Relaxed structures from a DFT study of these cases:
- N on O's site with added F near the interface of amorphous Al2O3 on amorphous InGaZnO4
- N on O's site near the interface of amorphous Al2O3 on amorphous InGaZnO4

They can include metastable forms and reference structures, such as a clean host or a free molecule. Learned potentials proposed many of the starting structures, and made any amorphous part.

A periodic cell (Al52FGa20In20NO157Zn20, charge -1, net moment 1 μB), relaxed in r2SCAN:
271
Lattice="11 0 0 0 11 0 0 0 25.6374" pbc="T T T"
O 7.595 9.485 0.237
O 0.294 9.919 0.249
Ga 8.304 3.75 0.332
In 2.579 3.946 0.506
Zn 6.924 0.246 0.667
Zn 3.578 0.537 0.691
O 5.729 7.183 0.662
Ga 5.704 5.296 1.097
O 8.983 5.326 1.101
In 3.597 7.516 1.076
O 1.407 7.718 1.126
In 9.432 9.094 1.081
O 5.868 3.22 1.189
In 10.967 6.139 1.173
O 3.848 5.391 1.308
O 3.096 2.2 1.638
O 9.089 2.654 1.616
O 3.377 9.789 1.574
Zn 10.99 2.879 1.655
O 0.415 0.961 1.758
Zn 1.502 9.645 1.838
O 0.948 4.452 2.171
O 5.8 0.281 2.306
O 9.683 7.523 2.529
O 8.849 10.558 2.539
Ga 5.846 2.096 2.589
O 6.414 5.535 2.876
Zn 8.472 5.793 2.973
Ga 10.421 0.289 3.148
O 4.357 7.689 3.079
Ga 2.882 2.01 3.438
Zn 8.9 2.829 3.539
O 0.452 9.702 3.493
In 4.346 9.872 3.46
O 1.107 6.684 3.669
O 7.211 2.026 3.819
O 4.633 2.657 3.898
Zn 5.029 4.672 4.014
Ga 1.361 4.838 3.968
Ga 10.794 7.946 3.953
O 2.95 0.33 4.119
In 7.484 10.915 4.23
O 9.369 4.526 4.253
Zn 2.928 7.085 4.25
In 6.086 7.315 4.302
O 1.648 2.97 4.35
O 6.109 9.384 4.427
O 10.127 1.439 4.542
O 3.228 5.154 4.561
O 7.98 6.878 4.994
Zn 1.662 10.156 5.019
O 3.016 8.803 5.096
O 6.204 4.18 5.545
Ga 5.695 2.39 5.553
O 8.831 10.104 5.637
Zn 0.128 2.89 5.666
O 10.707 8.085 5.741
O 0.854 4.872 5.87
O 6.601 0.882 5.976
In 8.302 4.965 5.967
O 5.083 6.766 6.102
In 2.788 4.03 6.391
O 4.11 2.317 6.584
In 8.744 8.221 6.636
Zn 0.319 6.499 6.727
O 0.92 10.713 6.717
In 9.855 0.508 6.757
In 3.926 8.261 6.908
Zn 2.751 0.895 7.068
O 9.702 2.63 7.051
O 1.485 2.517 7.187
O 4.174 10.362 7.268
Zn 5.652 5.363 7.406
O 9.445 6.248 7.367
O 1.798 7.618 7.57
O 7.015 8.731 7.734
In 6.413 10.773 7.683
O 7.433 4.455 7.804
Ga 0.859 9.226 7.851
O 3.981 4.489 8.053
O 8.415 0.391 8.326
O 10.137 8.927 8.443
In 8.063 2.574 8.514
O 6.025 1.913 8.617
Ga 4.334 2.7 8.62
In 0.257 3.072 8.826
Zn 8.56 5.535 9.022
O 4.2 8.286 9.006
O 3.324 1.105 9.071
Ga 3.881 10.176 9.172
O 10.925 1.028 9.262
O 5.909 6.061 9.307
O 1.956 9.717 9.325
Zn 2.251 7.565 9.553
In 6.294 8.114 9.617
O 9.46 3.868 9.657
O 5.708 10.334 9.75
Zn 1.625 0.53 9.979
Ga 9.947 7.963 10.039
O 1.644 3.915 10.078
O 8.292 7.102 10.184
Ga 4.629 5.256 10.345
O 0.429 6.952 10.325
In 9.392 0.192 10.354
Zn 6.081 1.243 10.453
O 4.419 3.397 10.453
O 7.999 1.725 10.554
O 3.199 6.433 10.742
O 9.763 9.379 11.252
Ga 2.825 3.056 11.443
O 1.995 1.425 11.58
In 0.971 5.356 11.573
In 9.069 3.007 11.744
O 3.43 9.341 11.832
Zn 7.44 6.379 11.943
Ga 4.218 7.455 11.987
O 5.933 8.361 11.96
O 5.36 5.829 12.053
O 5.674 0.984 12.212
O 10.897 3.62 12.312
Zn 5.059 10.246 12.401
O 10.031 0.98 12.475
O 8.091 4.684 12.454
O 2.553 4.466 12.593
Ga 0.831 1.222 12.95
F 3.866 2.44 13.133
Ga 9.802 8.976 13.071
O 8.334 7.795 13.201
Ga 2.292 9.103 13.301
O 0.529 8.295 13.419
Zn 4.149 4.841 13.487
O 3.245 7.362 13.521
Ga 5.75 2.179 13.584
O 0.273 5.669 13.629
O 7.743 2.28 13.69
Ga 6.719 8.4 13.807
O 1.5 10.747 13.839
Al 0.041 3.991 14.099
N 5.854 4.07 14.111
Al 7.809 4.126 14.106
O 6.241 10.115 14.112
O 0.799 2.376 14.349
O 9.502 10.039 14.543
In 9.238 1.172 14.727
Al 0.55 6.998 14.657
O 9.421 3.705 14.893
O 7.6 5.653 15.075
O 3.058 9.242 15.118
O 5.731 7.537 15.202
O 5.348 1.501 15.343
Al 3.585 7.509 15.34
O 4.051 5.726 15.418
Al 5.829 5.585 15.566
Al 1.888 10.474 15.581
Al 6.183 10.96 15.646
O 1.903 6.773 15.717
O 10.178 7.337 15.697
O 3.038 3.399 15.828
O 0.666 4.26 15.996
Al 9.784 9.081 16.034
Al 1.38 2.506 16.073
Al 2.426 5.059 16.091
O 7.825 0.374 16.206
Al 8.625 6.582 16.181
O 2.24 0.995 16.304
O 8.134 8.359 16.349
Al 4.574 2.755 16.393
O 0.431 9.745 16.375
O 10.525 1.881 16.563
Al 9.794 3.573 16.712
O 5.745 4.106 16.708
O 5.512 9.768 16.776
Al 6.454 8.197 16.909
O 8.984 5.171 17.237
O 8.057 2.869 17.279
O 3.939 7.693 17.297
O 6.746 6.382 17.356
Al 7.258 4.421 17.595
Al 7.887 1.196 17.773
Al 4.181 9.341 17.846
O 2.723 10.195 17.758
O 4.294 1.949 17.924
O 2.48 5.229 17.862
Al 2.63 1.069 18.148
O 1.547 2.6 18.062
Al 0.975 9.616 18.077
Al 2.718 6.894 18.338
O 10.341 3.543 18.526
O 6.477 0.549 18.641
Al 10.875 1.802 18.613
O 1.362 7.973 18.554
O 10.187 9.129 18.588
Al 1.154 4.31 18.69
O 6.692 8.499 18.704
O 0.847 0.229 18.847
O 9.294 0.85 18.781
O 0.134 5.77 18.961
Al 7.2 6.807 19.15
Al 9.456 5.072 19.215
O 7.457 4.77 19.335
O 8.941 6.868 19.331
Al 10.695 7.473 19.288
Al 5.118 1.537 19.47
O 4.541 9.371 19.644
Al 9.475 10.337 19.667
Al 6.372 9.985 19.777
O 3.335 0.929 19.901
O 3.452 6.754 19.946
O 1.902 4.242 20.369
O 5.944 6.409 20.357
O 0.445 1.944 20.452
O 5.991 2.821 20.459
O 7.982 10.163 20.502
Al 0.96 0.23 20.728
Al 4.838 7.786 20.738
Al 6.164 4.644 20.788
O 5.57 0.373 20.878
O 2.059 9.788 20.867
Al 3.75 10.505 20.943
O 9.755 4.733 20.952
O 0.097 7.52 21.022
Al 2.955 5.493 21.07
O 10.425 10.414 21.109
Al 1.303 3.005 21.496
O 6.189 8.79 21.475
O 4.384 4.593 21.647
Al 6.6 1.675 21.82
Al 0.046 5.808 21.806
Al 1.661 8.197 21.784
O 3.607 8.243 22.015
Al 7.589 9.62 22.135
O 1.814 6.295 22.155
O 8.271 2.35 22.259
O 7.193 4.868 22.311
Al 8.877 4.205 22.402
O 1.001 0.5 22.549
O 2.7 2.472 22.524
O 0.426 3.983 22.644
O 3.869 10.941 22.761
Al 4.153 3.388 22.927
Al 10.607 10.263 22.889
O 6.989 0.11 23.004
O 9.057 9.089 23
O 5.62 2.418 23.131
O 9.791 5.956 23.1
Al 2.476 0.866 23.323
O 0.77 8.882 23.288
O 5.032 6.442 23.62
Al 4.157 7.915 23.637
Al 6.586 5.763 23.724
Al 5.354 10.831 23.736
Al 9.286 7.477 23.776
Al 8.712 1.734 23.881
O 10.001 0.539 24.205
O 9.317 3.549 24.217
O 7.589 7.17 24.203
Al 0.104 3.94 24.341
O 5.373 9.129 24.261
O 4.072 3.489 24.696
O 2.838 8.054 24.763
O 2.162 0.539 24.983
Al 5.724 2.656 25.029
Al 1.055 8.402 25.02
O 6.702 4.605 25.106
O 5.2 0.821 25.213
O 7.508 1.953 25.185
O 1.006 5.154 25.215
O 10.276 7.675 25.238
Al 6.575 8.229 25.215
O 0.59 2.579 25.353
Al 0.455 0.748 25.523

A periodic cell (Al52FGa20In20NO157Zn20, charge +1, net moment 1 μB), relaxed in r2SCAN:
271
Lattice="11 0 0 0 11 0 0 0 25.6374" pbc="T T T"
O 7.59 9.475 0.228
Ga 8.296 3.751 0.33
O 0.291 9.916 0.26
In 2.582 3.941 0.489
Zn 6.953 0.247 0.64
Zn 3.577 0.508 0.672
O 5.719 7.181 0.666
Ga 5.706 5.296 1.096
O 8.977 5.315 1.131
In 3.589 7.493 1.067
O 1.399 7.708 1.136
In 9.423 9.071 1.064
O 5.886 3.213 1.185
In 10.953 6.14 1.173
O 3.85 5.374 1.316
O 3.122 2.186 1.609
O 9.09 2.641 1.606
Zn 10.987 2.891 1.641
O 3.374 9.769 1.571
O 0.44 0.976 1.758
Zn 1.497 9.623 1.844
O 0.946 4.46 2.17
O 5.841 0.234 2.322
O 8.841 10.568 2.485
Ga 5.824 2.065 2.557
O 9.665 7.53 2.56
O 6.411 5.527 2.888
Zn 8.474 5.795 2.998
Ga 10.411 0.283 3.094
O 4.327 7.664 3.093
Ga 2.869 1.98 3.394
In 4.34 9.84 3.448
Zn 8.832 2.849 3.499
O 0.439 9.708 3.507
O 1.069 6.697 3.714
O 7.181 1.997 3.814
O 4.618 2.629 3.874
Ga 1.391 4.851 3.94
Zn 5.036 4.625 3.999
Ga 10.763 7.972 3.989
O 2.953 0.308 4.093
In 7.423 10.841 4.125
Zn 2.884 7.105 4.243
O 1.685 2.978 4.332
O 9.357 4.485 4.299
In 6.031 7.253 4.34
O 10.128 1.429 4.505
O 3.251 5.176 4.548
O 6.064 9.317 4.463
O 7.95 6.841 5.005
Zn 1.672 10.176 5.009
O 3.004 8.796 5.141
Ga 5.727 2.316 5.474
O 6.221 4.103 5.526
O 8.801 10.003 5.511
Zn 0.07 2.958 5.559
O 0.864 4.843 5.849
O 10.702 8.091 5.803
O 6.553 0.763 5.903
In 8.215 4.926 5.977
In 2.801 3.943 6.298
O 5.159 6.769 6.258
In 9.818 0.504 6.496
O 4.137 2.21 6.556
In 8.69 8.172 6.605
Zn 0.298 6.445 6.689
O 0.88 10.681 6.713
In 3.892 8.23 6.937
O 9.66 2.627 6.991
Zn 2.704 0.867 7.117
O 1.456 2.443 7.076
O 9.43 6.224 7.363
O 4.128 10.332 7.362
Zn 5.612 5.398 7.636
O 1.789 7.554 7.588
In 6.353 10.701 7.635
O 7.047 8.687 7.847
Ga 0.854 9.171 7.804
O 3.966 4.433 7.939
O 7.37 4.478 7.873
O 8.401 0.361 8.089
In 8.046 2.537 8.474
Ga 4.456 2.667 8.454
O 6.082 1.772 8.583
O 10.167 8.997 8.573
In 0.202 3.017 8.653
Zn 8.606 5.508 9.028
O 4.179 8.215 9.081
O 3.273 1.167 9.169
O 1.973 9.65 9.307
Ga 3.871 10.155 9.251
O 10.89 1.067 9.354
Zn 2.345 7.412 9.526
O 9.447 3.794 9.601
O 5.901 5.922 9.722
In 6.259 8.011 9.689
O 5.702 10.274 9.798
O 1.615 3.884 9.877
In 9.318 10.889 9.902
Zn 1.497 0.341 10.018
Ga 10.119 7.919 10.112
O 8.442 7.097 10.177
O 4.526 3.264 10.281
O 0.597 6.901 10.384
Zn 6.171 1.12 10.483
O 8.114 1.522 10.533
Ga 2.786 2.768 10.829
Ga 4.677 5.025 10.799
O 3.309 6.361 10.951
O 9.876 9.419 11.259
O 1.923 1.317 11.572
In 9.227 2.933 11.612
In 1.294 5.271 11.578
Zn 7.817 6.473 11.947
O 3.391 9.513 11.944
Ga 4.06 7.696 12.033
O 5.9 7.894 11.974
O 5.483 1.331 12.186
O 2.939 4.019 12.214
O 10.927 3.811 12.292
O 8.18 4.671 12.325
O 5.437 5.14 12.627
O 10.022 1.245 12.822
Zn 4.528 10.817 12.84
Ga 0.859 1.244 13.046
Ga 9.792 9.052 13.078
O 8.275 7.938 13.172
O 0.466 8.257 13.403
Ga 2.169 9.151 13.389
Ga 5.867 2.342 13.617
O 3.14 7.455 13.555
N 5.511 4.335 13.693
O 0.894 5.608 13.704
Ga 6.582 8.471 13.711
F 3.486 1.274 13.756
O 7.69 2.512 13.867
Zn 3.093 3.214 13.87
Al 8.064 4.26 14.014
O 6.091 10.213 14.029
O 1.297 10.728 13.962
Al 0.154 4.074 14.07
O 1.158 2.603 14.273
O 9.455 10.047 14.555
Al 0.604 7.004 14.682
In 9.192 1.163 14.783
O 9.575 3.943 14.839
O 7.501 5.645 14.956
O 5.698 7.582 15.148
O 3.067 9.336 15.121
O 5.438 1.637 15.358
Al 5.696 5.581 15.35
Al 3.567 7.574 15.377
O 3.975 5.811 15.467
Al 6.15 0.008 15.627
O 10.1 7.278 15.557
Al 1.87 10.493 15.697
O 3.111 3.446 15.796
O 1.869 6.926 15.867
Al 9.768 9.038 15.991
Al 1.318 2.546 16.144
O 0.729 4.306 16.084
Al 2.424 5.172 16.122
Al 8.518 6.594 16.149
O 7.79 0.389 16.196
O 2.202 1.06 16.332
O 10.508 1.962 16.34
O 8.116 8.384 16.325
O 0.391 9.715 16.414
Al 4.641 2.807 16.466
O 5.775 4.171 16.565
Al 9.795 3.631 16.691
O 5.489 9.814 16.744
Al 6.425 8.223 16.893
O 8.052 2.897 17.203
O 8.968 5.196 17.172
O 6.818 6.431 17.32
O 3.973 7.75 17.316
Al 7.252 4.476 17.528
O 2.686 10.218 17.707
Al 7.871 1.237 17.766
O 2.518 5.251 17.89
Al 4.175 9.399 17.855
O 4.274 2.012 17.956
O 1.506 2.627 18.08
Al 0.937 9.619 18.127
Al 2.6 1.093 18.18
Al 2.737 6.936 18.343
O 10.301 3.542 18.502
O 6.462 0.591 18.627
O 1.369 7.992 18.603
O 10.186 9.139 18.647
O 9.308 0.88 18.745
Al 1.151 4.365 18.679
O 6.681 8.54 18.682
Al 10.871 1.851 18.771
O 0.847 0.263 18.871
O 0.099 5.783 18.911
Al 7.203 6.85 19.13
Al 9.426 5.084 19.224
O 7.451 4.769 19.285
O 8.934 6.877 19.349
Al 10.686 7.478 19.315
Al 5.113 1.558 19.497
O 4.529 9.405 19.637
Al 9.464 10.369 19.679
Al 6.362 10.006 19.784
O 3.327 0.933 19.9
O 3.463 6.777 19.951
O 5.953 6.423 20.329
O 1.883 4.275 20.365
O 0.441 1.965 20.508
O 6.001 2.835 20.461
O 7.97 10.218 20.502
Al 4.843 7.797 20.735
Al 0.962 0.233 20.768
Al 6.169 4.66 20.771
O 5.563 0.39 20.879
O 9.767 4.728 20.947
O 2.05 9.794 20.868
O 0.098 7.505 21.039
Al 3.746 10.506 20.96
Al 2.962 5.513 21.069
O 10.41 10.45 21.124
O 6.197 8.808 21.445
Al 1.321 3.044 21.518
O 4.387 4.6 21.63
Al 6.609 1.684 21.828
Al 0.057 5.806 21.831
Al 1.662 8.2 21.793
O 3.617 8.276 22.01
Al 7.59 9.636 22.131
O 1.833 6.31 22.167
O 8.28 2.359 22.259
O 7.192 4.879 22.296
Al 8.875 4.22 22.402
O 2.708 2.485 22.521
O 1.006 0.5 22.57
O 0.441 4.015 22.657
O 3.872 10.957 22.765
Al 4.165 3.404 22.922
Al 10.6 10.266 22.904
O 6.985 0.116 23.004
O 9.053 9.092 22.995
O 5.627 2.428 23.131
O 9.778 5.952 23.1
Al 2.483 0.881 23.332
O 0.764 8.885 23.292
O 5.026 6.445 23.606
Al 4.149 7.917 23.634
Al 6.581 5.765 23.716
Al 5.356 10.832 23.74
Al 9.275 7.477 23.769
Al 8.723 1.744 23.881
O 10.003 0.541 24.215
O 9.32 3.556 24.221
O 7.581 7.17 24.201
O 5.367 9.128 24.256
Al 0.102 3.95 24.35
O 4.078 3.495 24.69
O 2.83 8.045 24.764
O 2.161 0.534 24.985
Al 5.727 2.658 25.023
Al 1.051 8.399 25.021
O 6.701 4.61 25.104
O 5.209 0.819 25.221
O 7.513 1.955 25.18
O 1.003 5.162 25.224
O 10.27 7.668 25.236
Al 6.564 8.224 25.211
O 0.599 2.583 25.35
Al 0.459 0.747 25.521

A periodic cell (Al52FGa20In20NO157Zn20), relaxed in r2SCAN:
271
Lattice="11 0 0 0 11 0 0 0 25.6374" pbc="T T T"
O 7.583 9.478 0.225
O 0.285 9.917 0.24
Ga 8.299 3.756 0.312
In 2.572 3.949 0.488
O 5.712 7.177 0.649
Zn 6.95 0.25 0.684
Zn 3.561 0.54 0.69
Ga 5.694 5.295 1.08
O 8.966 5.332 1.096
In 3.586 7.513 1.072
O 1.397 7.718 1.128
In 9.421 9.089 1.056
O 5.86 3.231 1.18
In 10.951 6.143 1.169
O 3.838 5.387 1.308
O 3.084 2.206 1.637
O 9.084 2.666 1.607
Zn 10.985 2.892 1.635
O 3.351 9.802 1.586
O 0.405 0.971 1.744
Zn 1.474 9.641 1.843
O 0.932 4.466 2.171
O 5.818 0.279 2.344
O 9.64 7.54 2.533
O 8.801 10.596 2.47
Ga 5.809 2.111 2.576
O 6.393 5.55 2.869
Zn 8.446 5.809 2.96
Ga 10.373 0.303 3.098
O 4.31 7.694 3.083
Ga 2.841 2.02 3.433
Zn 8.851 2.876 3.509
O 0.399 9.722 3.492
In 4.282 9.873 3.483
O 1.047 6.711 3.681
O 7.174 2.065 3.815
O 4.595 2.67 3.886
Zn 4.992 4.683 3.986
Ga 1.335 4.869 3.961
Ga 10.733 7.973 3.969
O 2.897 0.345 4.131
In 7.385 10.911 4.136
Zn 2.869 7.111 4.241
O 9.347 4.546 4.265
In 6.034 7.311 4.302
O 1.63 3.002 4.361
O 10.107 1.465 4.5
O 6.033 9.378 4.462
O 3.202 5.185 4.55
O 7.933 6.891 5.005
Zn 1.602 10.18 5.032
O 2.95 8.817 5.111
Ga 5.679 2.406 5.519
O 6.168 4.203 5.532
O 8.764 10.069 5.508
Zn 0.094 2.969 5.652
O 10.653 8.113 5.767
O 6.557 0.876 5.93
O 0.833 4.912 5.876
In 8.26 4.982 5.97
O 5.066 6.807 6.137
In 2.765 4.033 6.362
In 9.769 0.557 6.511
O 4.096 2.309 6.574
In 8.676 8.232 6.605
Zn 0.274 6.525 6.744
O 0.827 10.74 6.724
In 3.855 8.268 6.918
O 9.677 2.655 7.028
Zn 2.691 0.93 7.088
O 1.446 2.533 7.171
O 4.123 10.378 7.273
Zn 5.619 5.385 7.412
O 9.395 6.288 7.401
O 1.728 7.671 7.611
In 6.333 10.791 7.643
O 7.399 4.457 7.802
O 7.039 8.786 7.808
Ga 0.801 9.287 7.901
O 3.96 4.5 8.001
O 8.392 0.431 8.142
In 8.038 2.574 8.513
O 6.027 1.902 8.617
Ga 4.349 2.724 8.559
O 10.089 9.038 8.591
In 0.182 3.058 8.79
Zn 8.5 5.534 9.048
O 4.184 8.303 9.021
O 3.296 1.157 9.086
Ga 3.847 10.203 9.167
O 5.932 6.066 9.333
O 1.942 9.762 9.343
O 10.931 1.095 9.455
Zn 2.269 7.558 9.568
O 9.374 3.814 9.683
In 6.295 8.11 9.655
O 5.666 10.366 9.768
O 1.602 3.928 10.001
In 9.33 10.957 9.98
Zn 1.628 0.534 10.089
Ga 9.973 7.935 10.138
O 8.328 7.064 10.281
O 4.453 3.422 10.399
O 0.47 6.941 10.358
Zn 6.073 1.25 10.478
Ga 4.729 5.266 10.458
O 8.021 1.509 10.589
O 3.226 6.406 10.767
Ga 2.79 3.071 11.213
O 9.876 9.443 11.274
In 1.035 5.331 11.579
O 2.1 1.442 11.678
In 9.071 2.862 11.782
O 3.361 9.305 11.817
O 5.904 8.467 11.917
Ga 4.218 7.503 11.973
O 5.169 1.105 12.116
O 5.401 5.913 12.14
Zn 7.658 6.269 12.129
Zn 5.02 10.25 12.239
O 10.859 3.672 12.285
O 2.639 4.309 12.541
O 7.942 4.454 12.543
O 10.048 1.08 12.794
Ga 0.885 1.272 13.036
O 8.383 7.92 13.091
Ga 9.874 9.081 13.096
Ga 2.299 9.143 13.326
O 0.583 8.312 13.416
F 5.164 3.494 13.478
Zn 4.036 5.141 13.496
O 3.289 7.31 13.534
Ga 5.875 1.823 13.597
O 0.416 5.654 13.642
Ga 6.769 8.507 13.698
O 7.641 2.211 13.815
O 1.555 10.786 13.906
O 6.336 10.252 13.999
Al 0.064 3.99 14.07
O 0.982 2.504 14.347
Al 7.792 4.052 14.297
Al 0.661 7.008 14.643
O 9.545 10.016 14.627
In 9.281 1.147 14.827
O 7.712 5.927 14.758
O 9.469 3.656 14.883
O 5.783 7.729 15.146
O 3.126 9.245 15.092
O 5.174 1.293 15.246
O 4.235 5.738 15.406
Al 3.662 7.532 15.356
Al 6.021 5.943 15.608
Al 1.998 10.489 15.649
Al 6.2 10.906 15.633
O 2.01 6.744 15.707
O 10.302 7.343 15.681
O 3.049 3.423 15.805
N 6.556 4.211 15.758
Al 8.745 6.58 16.048
Al 1.405 2.523 16.099
O 0.673 4.277 16.093
Al 2.493 5.057 16.13
Al 9.891 9.063 16.096
O 7.798 0.368 16.229
O 2.38 1.05 16.301
Al 4.37 2.437 16.359
O 8.25 8.334 16.383
O 0.524 9.751 16.393
O 10.621 1.853 16.537
Al 9.886 3.572 16.713
O 5.744 3.484 16.824
O 5.55 9.767 16.794
Al 6.586 8.29 16.95
O 8.985 5.171 17.133
O 8.252 2.783 17.339
O 6.648 6.462 17.28
O 3.949 7.694 17.292
Al 7.317 4.263 17.465
O 2.754 10.176 17.716
Al 7.908 1.154 17.817
O 2.542 5.222 17.888
Al 4.22 9.327 17.866
O 4.253 1.78 17.974
O 1.577 2.585 18.083
Al 1.018 9.591 18.099
Al 2.607 1.021 18.234
Al 2.757 6.89 18.359
O 10.378 3.537 18.529
Al 10.892 1.79 18.638
O 1.387 7.949 18.56
O 10.214 9.11 18.556
O 6.505 0.522 18.686
Al 1.169 4.309 18.67
O 6.76 8.509 18.729
O 0.903 0.219 18.84
O 9.347 0.785 18.77
O 0.137 5.76 18.91
Al 7.199 6.753 19.086
O 7.433 4.759 19.207
Al 9.455 5.058 19.178
O 8.942 6.84 19.28
Al 10.699 7.444 19.265
Al 5.119 1.484 19.509
O 4.567 9.348 19.649
Al 9.492 10.29 19.68
Al 6.399 9.964 19.823
O 3.293 0.879 19.995
O 3.474 6.75 19.968
O 5.964 6.387 20.323
O 1.887 4.245 20.366
O 0.448 1.92 20.457
O 6 2.794 20.455
O 8.009 10.17 20.541
Al 1.002 0.213 20.734
Al 6.166 4.619 20.746
Al 4.87 7.758 20.755
O 2.051 9.734 20.849
O 5.573 0.342 20.911
O 9.737 4.729 20.923
O 0.089 7.487 21.002
Al 3.747 10.428 20.998
Al 2.958 5.478 21.072
O 10.466 10.379 21.098
Al 1.3 2.998 21.489
O 6.218 8.771 21.48
O 4.389 4.571 21.627
Al 6.608 1.658 21.83
Al 0.042 5.788 21.792
Al 1.65 8.172 21.776
O 3.632 8.283 22.007
O 1.822 6.293 22.151
Al 7.602 9.613 22.165
O 8.273 2.339 22.254
O 7.189 4.853 22.278
Al 8.875 4.193 22.383
O 1.021 0.474 22.548
O 2.69 2.479 22.531
O 0.409 3.98 22.625
O 3.87 10.933 22.794
Al 4.156 3.379 22.919
Al 10.621 10.249 22.883
O 7 0.104 23.03
O 9.074 9.081 23.01
O 5.617 2.398 23.133
O 9.788 5.941 23.088
Al 2.482 0.873 23.33
O 0.772 8.858 23.282
O 5.032 6.449 23.574
Al 4.158 7.923 23.634
Al 6.582 5.756 23.692
Al 9.287 7.46 23.77
Al 5.36 10.836 23.761
Al 8.709 1.724 23.878
O 10.008 0.537 24.193
O 9.31 3.547 24.209
O 7.585 7.161 24.189
Al 0.095 3.947 24.328
O 5.373 9.127 24.263
O 4.072 3.49 24.688
O 2.838 8.047 24.762
O 2.154 0.545 24.986
Al 5.723 2.656 25.026
Al 1.054 8.394 25.016
O 6.692 4.603 25.083
O 5.204 0.821 25.242
O 7.509 1.953 25.187
O 0.996 5.159 25.208
O 10.273 7.662 25.236
Al 6.572 8.217 25.206
O 0.586 2.586 25.34
Al 0.447 0.751 25.51
